Relaxed crystal structures

W3Ru3Cd (P4/nmm), relaxed in r2SCAN:
{"group": "P4/nmm", "origin": 2, "cell": {"a": 3.159, "c": 22.166}, "sites": [["W", "2c", 0.25, 0.25, 0.0936], ["W", "2c", 0.25, 0.25, 0.237], ["W", "2c", 0.25, 0.25, 0.691], ["Ru", "2c", 0.25, 0.25, 0.3703], ["Ru", "2c", 0.25, 0.25, 0.8301], ["Ru", "2c", 0.25, 0.25, 0.9605], ["Cd", "2c", 0.25, 0.25, 0.5467]]}

W3Ru3Cd (P-3m1), relaxed in r2SCAN:
{"group": "P-3m1", "cell": {"a": 2.79, "c": 32.063}, "sites": [["W", "2d", "1/3", "2/3", 0.0384], ["Ru", "2d", "2/3", "1/3", 0.1063], ["W", "2d", "1/3", "2/3", 0.1763], ["Ru", "2d", "2/3", "1/3", 0.2437], ["W", "2d", "1/3", "2/3", 0.3143], ["Ru", "2d", "2/3", "1/3", 0.3788], ["Cd", "2d", "1/3", "2/3", 0.4552]]}

WRu (P-6m2), relaxed in r2SCAN:
{"group": "P-6m2", "cell": {"a": 2.766, "c": 4.44}, "sites": [["W", "1c", "1/3", "2/3", 0], ["Ru", "1f", "2/3", "1/3", 0.5]]}

WRu (Pmma), relaxed in r2SCAN:
{"group": "Pmma", "cell": {"a": 4.404, "b": 2.826, "c": 4.73}, "sites": [["W", "2f", 0.25, 0.5, 0.8118], ["Ru", "2e", 0.25, 0, 0.3121]]}

W3Ru3Cd (Pm), relaxed in r2SCAN:
{"group": "Pm", "cell": {"a": 2.742, "b": 4.365, "c": 91.748, "beta": 89.72}, "sites": [["Ru", "1a", 0, 0, 0], ["Ru", "1b", 0.4987, 0.5, 0.0083], ["Ru", "1a", 0.4959, 0, 0.0242], ["Ru", "1b", -0.0054, 0.5, 0.0327], ["Ru", "1a", -0.0081, 0, 0.0499], ["Ru", "1b", 0.4906, 0.5, 0.0583], ["Ru", "1a", 0.4877, 0, 0.0751], ["Ru", "1b", -0.0138, 0.5, 0.0834], ["Ru", "1a", -0.0165, 0, 0.1003], ["Ru", "1b", 0.4822, 0.5, 0.1086], ["Ru", "1a", 0.4795, 0, 0.1256], ["Ru", "1b", -0.022, 0.5, 0.1339], ["Ru", "1a", -0.0247, 0, 0.1508], ["Ru", "1b", 0.4738, 0.5, 0.1591], ["Ru", "1a", 0.471, 0, 0.176], ["Ru", "1b", -0.0304, 0.5, 0.1843], ["Ru", "1a", -0.0327, 0, 0.2013], ["Ru", "1b", 0.4656, 0.5, 0.2096], ["Ru", "1a", 0.4627, 0, 0.2265], ["Ru", "1b", -0.0386, 0.5, 0.2348], ["Ru", "1a", -0.041, 0, 0.2518], ["Ru", "1b", 0.4573, 0.5, 0.26], ["Ru", "1a", 0.4556, 0, 0.2769], ["Ru", "1b", -0.0462, 0.5, 0.2853], ["Ru", "1a", -0.0506, 0, 0.3022], ["Ru", "1b", 0.4476, 0.5, 0.3105], ["Ru", "1a", 0.4503, 0, 0.3273], ["Ru", "1b", -0.0545, 0.5, 0.336], ["Ru", "1a", -0.0586, 0, 0.3524], ["Ru", "1b", 0.4373, 0.5, 0.3614], ["W", "1a", 0.5026, 0, 0.3776], ["W", "1b", 0.8686, 0.5, 0.3909], ["W", "1a", 0.1863, 0, 0.4056], ["W", "1b", 0.5196, 0.5, 0.4197], ["W", "1a", 0.8503, 0, 0.434], ["W", "1b", 0.18, 0.5, 0.4482], ["W", "1a", 0.5108, 0, 0.4625], ["W", "1b", 0.8398, 0.5, 0.4768], ["W", "1a", 0.1692, 0, 0.4911], ["W", "1b", 0.4993, 0.5, 0.5053], ["W", "1a", 0.8296, 0, 0.5196], ["W", "1b", 0.1595, 0.5, 0.5338], ["W", "1a", 0.4892, 0, 0.5481], ["W", "1b", 0.8188, 0.5, 0.5624], ["W", "1a", 0.149, 0, 0.5766], ["W", "1b", 0.479, 0.5, 0.5909], ["W", "1a", 0.8086, 0, 0.6052], ["W", "1b", 0.1379, 0.5, 0.6194], ["W", "1a", 0.4677, 0, 0.6337], ["W", "1b", 0.7979, 0.5, 0.648], ["W", "1a", 0.1284, 0, 0.6622], ["W", "1b", 0.4575, 0.5, 0.6765], ["W", "1a", 0.7877, 0, 0.6908], ["W", "1b", 0.1169, 0.5, 0.705], ["W", "1a", 0.4493, 0, 0.7194], ["W", "1b", 0.7762, 0.5, 0.7335], ["W", "1a", 0.1079, 0, 0.748], ["W", "1b", 0.4301, 0.5, 0.762], ["W", "1a", 0.7706, 0, 0.7764], ["W", "1b", 0.0996, 0.5, 0.7897], ["Cd", "1a", 0.5723, 0, 0.8075], ["Cd", "1b", 0.0515, 0.5, 0.8252], ["Cd", "1a", 0.5364, 0, 0.8451], ["Cd", "1b", 0.0294, 0.5, 0.8647], ["Cd", "1a", 0.5238, 0, 0.885], ["Cd", "1b", 0.019, 0.5, 0.9055], ["Cd", "1a", 0.5146, 0, 0.9258], ["Cd", "1b", 0.0106, 0.5, 0.9452], ["Cd", "1a", 0.5061, 0, 0.9654], ["Cd", "1b", 0.0032, 0.5, 0.981]]}

W3Ru3Cd (Cm), relaxed in r2SCAN:
{"group": "Cm", "cell": {"a": 90.255, "b": 4.374, "c": 5.513, "beta": 87.67}, "sites": [["Ru", "2a", 0, 0, 0.25], ["Ru", "2a", 0, 0, 0.745], ["W", "2a", 0.5096, 0, 0.9914], ["Ru", "2a", 0.5083, 0, 0.4922], ["W", "2a", 0.0254, 0, 0.4806], ["Ru", "2a", 0.0255, 0, 0.9806], ["Ru", "2a", 0.5341, 0, 0.2251], ["Ru", "2a", 0.5341, 0, 0.7248], ["Ru", "2a", 0.0518, 0, 0.213], ["Ru", "2a", 0.0518, 0, 0.713], ["W", "2a", 0.5608, 0, 0.4571], ["Ru", "2a", 0.5605, 0, 0.9574], ["W", "2a", 0.0779, 0, 0.9456], ["Ru", "2a", 0.078, 0, 0.4455], ["Ru", "2a", 0.5865, 0, 0.1897], ["Ru", "2a", 0.5865, 0, 0.69], ["Ru", "2a", 0.1041, 0, 0.1781], ["Ru", "2a", 0.1041, 0, 0.6782], ["W", "2a", 0.6128, 0, 0.9225], ["Ru", "2a", 0.6127, 0, 0.4225], ["W", "2a", 0.1301, 0, 0.411], ["Ru", "2a", 0.1302, 0, 0.9107], ["Ru", "2a", 0.6388, 0, 0.1552], ["Ru", "2a", 0.6388, 0, 0.6552], ["Ru", "2a", 0.1563, 0, 0.1435], ["Ru", "2a", 0.1564, 0, 0.6434], ["W", "2a", 0.665, 0, 0.3882], ["Ru", "2a", 0.665, 0, 0.8877], ["W", "2a", 0.1822, 0, 0.8756], ["Ru", "2a", 0.1824, 0, 0.3749], ["Ru", "2a", 0.6912, 0, 0.119], ["Ru", "2a", 0.6911, 0, 0.6195], ["Ru", "2a", 0.2085, 0, 0.1087], ["Ru", "2a", 0.2086, 0, 0.6097], ["W", "2a", 0.7175, 0, 0.8552], ["Ru", "2a", 0.7177, 0, 0.354], ["W", "2a", 0.233, 0, 0.3473], ["Ru", "2a", 0.2343, 0, 0.8385], ["Ru", "2a", 0.744, 0, 0.069], ["Ru", "2a", 0.7465, 0, 0.556], ["W", "2a", 0.2609, 0, 0.1916], ["W", "2a", 0.2608, 0, 0.6922], ["W", "2a", 0.7746, 0, 0.3503], ["W", "2a", 0.7748, 0, 0.8524], ["W", "2a", 0.2894, 0, 0.5074], ["W", "2a", 0.2892, 0, 1.0078], ["W", "2a", 0.8038, 0, 0.1635], ["W", "2a", 0.8037, 0, 0.6634], ["W", "2a", 0.3182, 0, 0.3218], ["W", "2a", 0.3183, 0, 0.8219], ["W", "2a", 0.8327, 0, 0.4761], ["W", "2a", 0.8326, 0, 0.9763], ["W", "2a", 0.3473, 0, 0.1336], ["W", "2a", 0.3472, 0, 0.6339], ["W", "2a", 0.8615, 0, 0.2867], ["W", "2a", 0.8615, 0, 0.7865], ["W", "2a", 0.3761, 0, 0.4481], ["W", "2a", 0.376, 0, 0.9481], ["W", "2a", 0.8896, 0, 0.1036], ["W", "2a", 0.8896, 0, 0.6027], ["Cd", "2a", 0.4075, 0, 0.3273], ["Cd", "2a", 0.4075, 0, 0.8277], ["Cd", "2a", 0.9255, 0, 0.0555], ["Cd", "2a", 0.9252, 0, 0.5557], ["Cd", "2a", 0.4447, 0, 0.2882], ["Cd", "2a", 0.4447, 0, 0.7857], ["Cd", "2a", 0.9636, 0, 0.0226], ["Cd", "2a", 0.9655, 0, 0.5213], ["Cd", "2a", 0.4803, 0, 0.2595], ["Cd", "2a", 0.4803, 0, 0.7628]]}

WRu3 (Pmma), relaxed in r2SCAN:
{"group": "Pmma", "cell": {"a": 4.337, "b": 2.76, "c": 9.422}, "sites": [["W", "2e", 0.25, 0, 0.834], ["Ru", "2f", 0.25, 0.5, 0.0903], ["Ru", "2e", 0.25, 0, 0.3363], ["Ru", "2f", 0.25, 0.5, 0.5843]]}

WRu4 (Cmcm), relaxed in r2SCAN:
{"group": "Cmcm", "cell": {"a": 2.743, "b": 23.619, "c": 4.313}, "sites": [["W", "4c", 0, 0.8676, 0.25], ["Ru", "4c", 0, 0.0661, 0.25], ["Ru", "4c", 0, 0.2645, 0.25], ["Ru", "4c", 0, 0.4667, 0.25], ["Ru", "4c", 0, 0.6668, 0.25]]}

W3Ru3Cd (Cm), relaxed in r2SCAN:
{"group": "Cm", "cell": {"a": 200.115, "b": 4.372, "c": 2.757, "beta": 90.37}, "sites": [["Ru", "2a", 0, 0, 0], ["Ru", "2a", 0.5036, 0, 0.5016], ["Ru", "2a", 0.0111, 0, 0.5052], ["W", "2a", 0.5152, 0, 0.0072], ["Ru", "2a", 0.0231, 0, 0.0108], ["Ru", "2a", 0.5269, 0, 0.5126], ["Ru", "2a", 0.0347, 0, 0.5163], ["Ru", "2a", 0.5385, 0, 0.0181], ["W", "2a", 0.0464, 0, 0.0217], ["Ru", "2a", 0.5503, 0, 0.5236], ["Ru", "2a", 0.0584, 0, 0.5274], ["Ru", "2a", 0.5618, 0, 0.0291], ["Ru", "2a", 0.0699, 0, 0.0328], ["W", "2a", 0.5739, 0, 0.5347], ["Ru", "2a", 0.0817, 0, 0.5384], ["Ru", "2a", 0.5855, 0, 0.0401], ["Ru", "2a", 0.0934, 0, 0.0439], ["Ru", "2a", 0.5971, 0, 0.5456], ["W", "2a", 0.105, 0, 0.5493], ["Ru", "2a", 0.6089, 0, 0.0511], ["Ru", "2a", 0.117, 0, 0.0549], ["Ru", "2a", 0.6204, 0, 0.5565], ["Ru", "2a", 0.1285, 0, 0.5603], ["W", "2a", 0.6325, 0, 0.0621], ["Ru", "2a", 0.1403, 0, 0.0658], ["Ru", "2a", 0.6441, 0, 0.5675], ["Ru", "2a", 0.152, 0, 0.571], ["Ru", "2a", 0.6557, 0, 0.0729], ["W", "2a", 0.1636, 0, 0.0763], ["Ru", "2a", 0.6675, 0, 0.5785], ["Ru", "2a", 0.1756, 0, 0.5813], ["Ru", "2a", 0.679, 0, 0.0834], ["Ru", "2a", 0.1871, 0, 0.0869], ["W", "2a", 0.6911, 0, 0.5901], ["Ru", "2a", 0.1989, 0, 0.5903], ["Ru", "2a", 0.7027, 0, 0.0919], ["Ru", "2a", 0.2105, 0, 0.1021], ["Ru", "2a", 0.7145, 0, 0.6006], ["Ru", "2a", 0.222, 0, 0.6014], ["Ru", "2a", 0.7261, 0, 0.1007], ["W", "2a", 0.2335, 0, 0.1767], ["W", "2a", 0.7396, 0, 0.5472], ["W", "2a", 0.2462, 0, 0.8704], ["W", "2a", 0.7527, 0, 0.2098], ["W", "2a", 0.2592, 0, 0.5459], ["W", "2a", 0.7658, 0, 0.8817], ["W", "2a", 0.2723, 0, 0.2183], ["W", "2a", 0.7788, 0, 0.5532], ["W", "2a", 0.2853, 0, 0.888], ["W", "2a", 0.7919, 0, 0.2239], ["W", "2a", 0.2984, 0, 0.5602], ["W", "2a", 0.8049, 0, 0.8962], ["W", "2a", 0.3114, 0, 0.2316], ["W", "2a", 0.8179, 0, 0.5665], ["W", "2a", 0.3245, 0, 0.9027], ["W", "2a", 0.831, 0, 0.2387], ["W", "2a", 0.3375, 0, 0.5752], ["W", "2a", 0.844, 0, 0.9102], ["W", "2a", 0.3506, 0, 0.2464], ["W", "2a", 0.8571, 0, 0.5816], ["W", "2a", 0.3636, 0, 0.9198], ["W", "2a", 0.8701, 0, 0.2522], ["W", "2a", 0.3767, 0, 0.5896], ["W", "2a", 0.8831, 0, 0.9177], ["W", "2a", 0.3896, 0, 0.2645], ["W", "2a", 0.8957, 0, 0.5962], ["Cd", "2a", 0.4038, 0, 0.0615], ["Cd", "2a", 0.9119, 0, 0.521], ["Cd", "2a", 0.4209, 0, 0.9929], ["Cd", "2a", 0.9298, 0, 0.4844], ["Cd", "2a", 0.4388, 0, 0.9806], ["Cd", "2a", 0.948, 0, 0.4799], ["Cd", "2a", 0.4572, 0, -0.0185], ["Cd", "2a", 0.9662, 0, 0.4845], ["Cd", "2a", 0.475, 0, -0.0119], ["Cd", "2a", 0.984, 0, 0.4922], ["Cd", "2a", 0.4912, 0, -0.0044]]}

W3Ru3Cd (P-6m2), relaxed in r2SCAN:
{"group": "P-6m2", "cell": {"a": 5.051, "c": 4.914}, "sites": [["Ru", "3j", 0.5027, 0.4973, 0], ["W", "2g", 0, 0, 0.2516], ["W", "1d", "1/3", "2/3", 0.5], ["Cd", "1f", "2/3", "1/3", 0.5]]}

WRu3 (Pmm2), relaxed in r2SCAN:
{"group": "Pmm2", "cell": {"a": 2.76, "b": 4.34, "c": 4.704}, "sites": [["W", "1a", 0, 0, 0], ["Ru", "1d", 0.5, 0.5, 0.1659], ["Ru", "1c", 0.5, 0, 0.5109], ["Ru", "1b", 0, 0.5, 0.6611]]}

W3Ru3Cd (Cm), relaxed in r2SCAN:
{"group": "Cm", "cell": {"a": 89.511, "b": 4.391, "c": 2.771, "beta": 88.21}, "sites": [["Ru", "2a", 0, 0, 0.5], ["Ru", "2a", 0.5079, 0, 0.9918], ["W", "2a", 0.0247, 0, 0.9748], ["Ru", "2a", 0.5334, 0, 0.4661], ["Ru", "2a", 0.0517, 0, 0.4475], ["Ru", "2a", 0.5597, 0, 0.9395], ["W", "2a", 0.0773, 0, 0.9218], ["Ru", "2a", 0.5859, 0, 0.4131], ["Ru", "2a", 0.104, 0, 0.3947], ["Ru", "2a", 0.6118, 0, 0.8868], ["W", "2a", 0.1296, 0, 0.8689], ["Ru", "2a", 0.6383, 0, 0.3602], ["Ru", "2a", 0.1563, 0, 0.3409], ["Ru", "2a", 0.6641, 0, 0.8333], ["W", "2a", 0.1818, 0, 0.8163], ["Ru", "2a", 0.6908, 0, 0.3063], ["Ru", "2a", 0.2083, 0, 0.2905], ["Ru", "2a", 0.7167, 0, 0.7816], ["W", "2a", 0.2335, 0, 0.8036], ["W", "2a", 0.747, 0, 0.1582], ["W", "2a", 0.2619, 0, 0.4651], ["W", "2a", 0.7763, 0, 0.7858], ["W", "2a", 0.2909, 0, 0.105], ["W", "2a", 0.8053, 0, 0.4224], ["W", "2a", 0.3199, 0, 0.7447], ["W", "2a", 0.8343, 0, 0.0594], ["W", "2a", 0.3493, 0, 0.3743], ["W", "2a", 0.8633, 0, 0.6936], ["W", "2a", 0.378, 0, 0.9943], ["Ru", "2a", 0.8901, 0, 0.2804], ["Cd", "2a", 0.4082, 0, 0.6318], ["Cd", "2a", 0.9252, 0, 0.0942], ["Cd", "2a", 0.4445, 0, 0.5624], ["Cd", "2a", 0.9644, 0, 0.0372], ["Cd", "2a", 0.4802, 0, 0.52]]}

W3Ru3Cd (Pbcm), relaxed in r2SCAN:
{"group": "Pbcm", "cell": {"a": 43.725, "b": 4.544, "c": 4.388}, "sites": [["W", "4d", 0.0185, 0, 0.25], ["W", "4d", 0.0542, 0.5, 0.25], ["W", "4d", 0.0913, 0, 0.25], ["W", "4d", 0.127, 0.5, 0.25], ["W", "4d", 0.1643, 0.0002, 0.25], ["W", "4d", 0.358, 0.5266, 0.25], ["Ru", "4d", 0.1954, 0.5004, 0.25], ["Ru", "4d", 0.3262, 0.0081, 0.25], ["Ru", "4d", 0.3922, 0.0687, 0.25], ["Ru", "4d", 0.4222, 0.582, 0.25], ["Ru", "4d", 0.4531, 0.0805, 0.25], ["Ru", "4d", 0.4844, 0.5813, 0.25], ["Cd", "4d", 0.2377, 0.0008, 0.25], ["Cd", "4d", 0.2847, 0.5015, 0.25]]}

W5RuCd (P4/nmm), relaxed in r2SCAN:
{"group": "P4/nmm", "origin": 2, "cell": {"a": 3.153, "c": 22.833}, "sites": [["W", "2c", 0.25, 0.25, 0.0354], ["W", "2c", 0.25, 0.25, 0.8962], ["W", "2c", 0.25, 0.25, 0.1748], ["W", "2c", 0.25, 0.25, 0.7569], ["W", "2c", 0.25, 0.25, 0.3144], ["Ru", "2c", 0.25, 0.25, 0.6257], ["Cd", "2c", 0.25, 0.25, 0.4549]]}
